Relaxed surfaces of Cu2Cd3Ge2S8 (P-4)

Miller indices refer to the conventional cell with roughly a = 5.4 Å, c = 11.3 Å. A slab's termination, or an adsorbate's site, needn't be the most stable one. Unless it was free, the lattice is the bulk crystal's, which may come from another functional.

A (101) slab (18 Cd, 12 Cu, 12 Ge and 48 S atoms), relaxed in r2SCAN with the first 38 atoms held:
90
Lattice="10.8148 0 0 0 12.5005 0 0 0 29.0059" pbc="T T F"
S 4.03 5.766 11.407
S 9.437 5.766 11.407
S 1.198 12.131 11.552
S 6.606 12.131 11.552
Cu 0 3.971 12.065
Cu 5.407 3.971 12.065
Cu 2.704 10.504 12.201
Cu 8.111 10.504 12.201
S 4.118 2.25 12.91
S 9.526 2.25 12.91
S 1.333 8.705 12.866
S 6.741 8.705 12.866
Cd 2.704 6.653 13.352
Cd 8.111 6.653 13.352
S 1.378 4.581 13.878
S 6.785 4.581 13.878
S 4.209 11.016 13.877
S 9.617 11.016 13.877
Ge 2.704 2.799 14.502
Ge 8.111 2.799 14.502
Ge 0 9.337 14.64
Ge 5.407 9.337 14.64
S 1.289 1.214 15.07
S 6.697 1.214 15.07
S 4.074 7.558 15.257
S 9.482 7.558 15.257
Cd 0 5.483 15.79
Cd 5.407 5.483 15.79
Cd 2.704 11.733 15.79
Cd 8.111 11.733 15.79
S 4.03 3.427 16.282
S 9.437 3.427 16.282
S 1.198 9.792 16.427
S 6.606 9.792 16.427
Cu 0 1.631 16.941
Cu 5.407 1.631 16.941
Cu 2.704 8.165 17.077
Cu 8.111 8.165 17.077
S 9.164 4.604 7.808
S 6.436 11.005 7.819
S 0.994 11.1 7.77
S 3.96 4.536 7.869
Cu 10.757 5.935 8.194
Cu 8.072 12.313 8.237
Cu 2.668 12.357 8.207
Cd 2.44 9.315 8.668
Cd 7.849 9.181 8.764
S 6.806 6.979 8.925
S 4.301 0.96 9.019
S 9.676 0.974 9.024
S 1.583 7.015 9.015
Ge 2.857 4.991 9.538
Ge 8.075 5.173 9.58
Ge 0.008 11.717 9.754
Ge 5.422 11.684 9.755
S 1.246 3.601 10.201
S 6.641 3.604 10.193
S 4.101 9.902 10.405
S 9.533 9.921 10.411
Cd 2.656 1.646 10.931
Cd 8.049 1.664 10.945
Cd 0.033 7.77 10.881
Cd 5.436 7.752 10.876
S 1.341 6.337 17.743
S 6.715 6.351 17.781
S 4.1 12.425 17.802
S 9.591 12.395 17.765
Cd 2.743 4.334 18.287
Cd 8.156 4.359 18.286
S 6.864 2.209 18.63
S 1.406 2.241 18.724
S 4.237 8.616 18.725
S 9.671 8.599 18.712
Ge 2.682 0.437 19.42
Ge 8.242 0.475 19.404
Ge 5.326 6.871 19.576
Ge 10.797 6.859 19.55
S 6.834 11.294 19.779
Cd 2.279 9.276 20.107
S 1.259 11.479 20.13
S 9.548 5.114 20.237
S 4.119 5.084 20.255
Cd 7.818 9.05 20.255
Cd 10.52 2.804 20.414
Cd 5.252 2.866 20.361
Cu 5.33 12.347 20.841
S 3.729 1.163 21.337
S 8.987 1.177 21.337
S 1.157 7.4 21.269
S 6.454 7.364 21.359

A (001) slab (6 Cd, 4 Cu, 4 Ge and 16 S atoms), relaxed in r2SCAN:
30
Lattice="7.6472 0 0 0 7.6472 0 0 0 25.6504" pbc="T T F"
Cd 3.824 0 8.299
S 1.883 3.809 8.555
S 5.764 3.838 8.555
S 1.539 0.153 8.684
S 6.108 7.494 8.684
Cu 5.737 1.952 9.817
Ge 1.777 2.119 9.832
Ge 5.87 5.529 9.832
Cu 1.91 5.695 9.817
S 3.732 1.935 11.121
S 3.915 5.712 11.121
S 7.612 1.958 11.244
S 0.035 5.689 11.244
Cd 3.824 0 12.715
Cd 0 0 12.825
Cd 3.824 3.824 12.825
Cd 0 3.824 12.935
S 1.958 0.035 14.406
S 5.689 7.612 14.406
S 5.712 3.732 14.53
S 1.935 3.915 14.53
Ge 5.529 1.777 15.819
Cu 1.952 1.91 15.833
Cu 5.695 5.737 15.833
Ge 2.119 5.87 15.819
S 7.494 1.539 16.966
S 0.153 6.108 16.966
S 3.838 1.883 17.096
S 3.809 5.764 17.096
Cd 0 3.824 17.352

A (101) slab (9 Cd, 6 Cu, 6 Ge and 24 S atoms), relaxed in r2SCAN with the first 19 atoms held:
45
Lattice="5.4074 0 0 0 12.5005 0 0 0 28.4924" pbc="T T F"
S 4.03 5.766 11.407
S 1.198 12.131 11.552
Cu 0 3.971 12.065
Cu 2.704 10.504 12.201
S 4.118 2.25 12.91
S 1.333 8.705 12.866
Cd 2.704 6.653 13.352
S 1.378 4.581 13.878
S 4.209 11.016 13.877
Ge 2.704 2.799 14.502
Ge 0 9.337 14.64
S 1.289 1.214 15.07
S 4.074 7.558 15.257
Cd 0 5.483 15.79
Cd 2.704 11.733 15.79
S 4.03 3.427 16.282
S 1.198 9.792 16.427
Cu 0 1.631 16.941
Cu 2.704 8.165 17.077
S 3.734 4.63 7.755
S 0.958 11.127 7.755
Cu 5.333 5.947 8.164
Cu 2.625 12.388 8.212
Cd 2.421 9.371 8.666
S 4.242 1.004 9.036
S 1.515 7.067 9.036
Ge 2.751 5.116 9.616
Ge 5.397 11.748 9.764
S 1.224 3.622 10.157
S 4.088 9.941 10.377
Cd 2.624 1.671 11.008
Cd 5.393 7.82 10.96
S 1.355 6.336 17.712
S 4.147 12.406 17.74
Cd 2.75 4.352 18.378
S 1.452 2.23 18.616
S 4.261 8.605 18.693
Ge 2.769 0.439 19.419
Ge 5.386 6.878 19.546
S 1.27 11.453 19.897
Cd 2.331 9.295 20.133
S 4.244 5.072 20.227
Cd 5.232 2.714 20.383
S 1.202 7.396 21.234
S 3.604 1.202 21.296

A (102) slab (9 Cd, 6 Cu, 6 Ge and 24 S atoms), relaxed in r2SCAN with the first 15 atoms held:
45
Lattice="5.4074 0 0 0 15.6199 0 0 0 24.4872" pbc="T T F"
S 4.03 2.281 11.092
Cu 0 0.37 11.157
S 4.209 10.241 11.175
Cd 0 4.388 11.266
S 4.074 6.526 11.407
Ge 0 8.408 11.376
S 4.118 14.092 11.422
S 1.378 0.383 13.07
Ge 2.704 14.116 13.106
Cd 2.704 2.516 13.216
S 1.198 8.283 13.216
Cd 2.704 10.326 13.216
S 1.289 12.432 13.151
Cu 2.704 6.534 13.325
S 1.333 4.618 13.396
S 4.157 6.152 6.969
S 3.913 2.314 7.429
S 3.966 10.417 7.353
S 4.444 14.015 7.424
Cd 5.111 8.239 7.684
Cu 4.939 4.256 7.818
Ge 5.132 12.128 8.049
Ge 2.667 2.271 9.141
Cd 2.886 6.183 9.081
S 1.214 0.6 9.245
S 1.36 4.182 9.189
Cd 2.686 14.228 9.253
Cu 2.776 10.16 9.371
S 1.379 11.99 9.403
S 1.391 8.302 9.546
S 4.267 6.56 15.025
S 4.065 14.173 15.007
Cu 0.061 12.307 15.11
Ge 5.331 4.622 15.209
Cd 0.164 0.65 15.312
S 4.062 2.746 15.35
S 4.091 10.377 15.392
Cd 2.328 6.727 16.529
Cu 2.262 2.669 16.689
Ge 2.368 10.48 16.67
Cd 2.379 14.379 16.808
S 1.12 4.594 17.074
S 1.172 12.216 17.193
S 1.346 0.827 17.501
S 1.537 8.781 17.639

A (100) slab (6 Cd, 4 Cu, 4 Ge and 16 S atoms), relaxed in r2SCAN with the first 12 atoms held:
30
Lattice="5.4074 0 0 0 11.2704 0 0 0 27.8985" pbc="T T F"
S 4.118 7.11 11.399
Cd 0 0 12.597
Cu 2.704 2.975 12.597
Ge 2.704 8.293 12.597
S 1.289 7.11 13.796
S 4.209 4.161 13.887
S 4.03 9.63 13.931
S 1.333 1.641 13.975
Cd 2.704 0 15.301
Ge 0 2.977 15.301
Cd 2.704 5.635 15.301
Cu 0 8.296 15.301
Cu 2.654 2.773 8.188
S 1.03 1.402 8.332
S 4.225 4.184 8.455
Ge 0.016 2.829 9.784
Cd 2.411 0.158 10.048
Cd 2.989 5.239 10.473
S 4.049 1.628 11.159
S 1.367 9.574 11.19
S 1.052 4.024 11.316
S 4.144 1.613 16.623
S 1.433 9.583 16.615
S 1.153 4.15 16.657
S 4.154 7.102 16.766
Cd 5.153 10.947 17.802
Ge 2.734 8.219 18.055
S 1.57 6.934 19.319
S 3.763 9.73 19.432
Cu 5.397 8.341 19.525
